Relaxed structures: Zn0.3125Cd0.6875Se/Zn0.25Cd0.4375Mg0.3125S0.1875Se0.8125 on InP(001)

Each layer is strained to the substrate's lattice, and an alloy is one quasirandom cell.

Bulk Zn0.25Cd0.4375Mg0.3125S0.1875Se0.8125, strained in its (001) plane (7 Cd, 5 Mg, 3 S, 13 Se and 4 Zn atoms), relaxed in r2SCAN+rVV10:
32
Lattice="8.3226 0 0 0 8.3226 0 0 0 11.7813" pbc="T T T"
Zn 0.039 4.22 0.619
Cd 4.094 0.009 0.747
Zn 4.131 4.173 0.673
Mg 0.075 8.26 0.701
Se 2.072 4.121 2.028
Se 6.258 4.135 1.973
Se 6.317 0.047 2.164
S 1.998 0.052 2.19
Mg 2.074 2.065 3.567
Mg 6.293 2.138 3.635
Cd 2.048 6.249 3.574
Cd 6.271 6.19 3.628
Se 4.152 2.05 5.055
Se 4.139 6.263 5.146
Se 0.054 2.18 5.16
Se 0.019 6.145 5.25
Zn 0.036 4.141 6.645
Cd 0.072 0.018 6.707
Cd 4.117 4.137 6.669
Cd 4.069 0.009 6.758
Se 6.361 4.105 8.063
Se 6.249 0.051 8.23
Se 1.953 4.23 8.178
S 2.052 8.242 8.334
Mg 2.026 2.06 9.561
Zn 1.992 6.249 9.629
Mg 6.259 2.136 9.671
Cd 6.335 6.183 9.679
Se 4.116 2.187 11.024
Se 4.042 6.156 11.021
Se 0.018 2.119 11.116
S 0.139 6.195 11.107

A superlattice of the two layers (25 Cd, 8 Mg, 4 S, 44 Se and 15 Zn atoms), relaxed in r2SCAN:
96
Lattice="8.3226 0 0 0 8.3226 0 0 0 35.912" pbc="T T T"
Zn 4.197 0.079 0.688
Zn 8.286 0.066 0.71
Cd 4.194 4.117 0.7
Zn 8.294 4.13 0.728
Se 2.088 0.04 1.99
Se 6.236 0.121 2.13
Se 1.979 4.164 2.108
Se 6.344 4.06 2.231
Cd 2.069 6.299 3.63
Cd 2.077 2.064 3.675
Zn 6.267 2.063 3.668
Cd 6.251 6.277 3.684
Se 4.275 2.087 5.132
Se 8.223 2.072 5.158
Se 0.027 6.243 5.285
Se 4.133 6.245 5.266
Cd 0.019 0.041 6.826
Cd 4.135 0.052 6.821
Cd 0.023 4.112 6.84
Cd 4.14 4.118 6.834
Se 6.245 0.005 8.384
Se 6.242 4.162 8.422
Se 2.069 0.116 8.484
Se 2.082 4.035 8.52
Zn 2.057 2.052 10.002
Cd 6.272 2.063 10.007
Cd 2.058 6.254 9.99
Cd 6.275 6.265 9.995
Se 4.058 1.96 11.437
Se 0.109 2.071 11.534
Se 4.176 6.356 11.567
Se 8.316 6.248 11.659
Zn 0.004 4.125 12.933
Cd 4.182 4.116 12.944
Zn 0.02 0.035 12.968
Zn 4.171 0.038 12.969
Se 2.093 0 14.314
Se 6.256 0.122 14.352
Se 6.368 4.041 14.418
Se 1.973 4.164 14.358
Cd 2.054 2.079 15.934
Zn 6.28 2.071 15.889
Cd 2.053 6.246 15.942
Cd 6.277 6.256 15.87
Se 4.284 2.161 17.346
Se 8.207 2.09 17.429
Se 4.183 6.168 17.488
Se 8.306 6.21 17.568
Zn 4.197 4.123 18.838
Zn 8.286 4.113 18.842
Mg 0.04 0.03 18.955
Cd 4.155 0.049 18.951
Se 2.082 4.054 20.161
Se 6.239 4.075 20.26
S 2.023 0.067 20.366
Se 6.319 0.073 20.458
Cd 2.043 6.21 21.705
Mg 2.062 2.051 21.794
Cd 6.269 6.178 21.858
Mg 6.259 2.125 21.951
Se 4.107 2.047 23.322
Se 4.107 6.255 23.342
Se 0.057 2.174 23.404
Se 0.047 6.135 23.45
Zn 0.039 4.146 24.879
Cd 4.104 4.156 24.908
Cd 0.074 8.32 24.938
Cd 4.055 8.303 24.992
Se 6.356 4.114 26.295
Se 1.948 4.22 26.425
Se 6.243 0.044 26.465
S 2.047 8.234 26.584
Mg 2.043 2.052 27.812
Mg 6.276 2.138 27.901
Zn 1.99 6.236 27.876
Cd 6.328 6.182 27.935
Se 4.129 2.208 29.274
Se 4.032 6.151 29.28
Se 0.032 2.13 29.363
S 0.142 6.184 29.358
Zn 0.06 4.222 30.684
Zn 4.117 4.181 30.741
Mg 0.105 8.255 30.707
Cd 4.082 0.02 30.769
Se 6.261 4.152 32.022
Se 6.332 0.046 32.137
Se 2.07 4.138 32.142
S 1.995 0.048 32.231
Mg 2.034 2.034 33.643
Mg 6.286 2.116 33.615
Cd 6.273 6.229 33.654
Cd 2.037 6.288 33.703
Se 4.174 1.99 35.05
Se 8.307 2.11 35.2
Se 4.18 6.363 35.233
Se 8.289 6.248 35.355
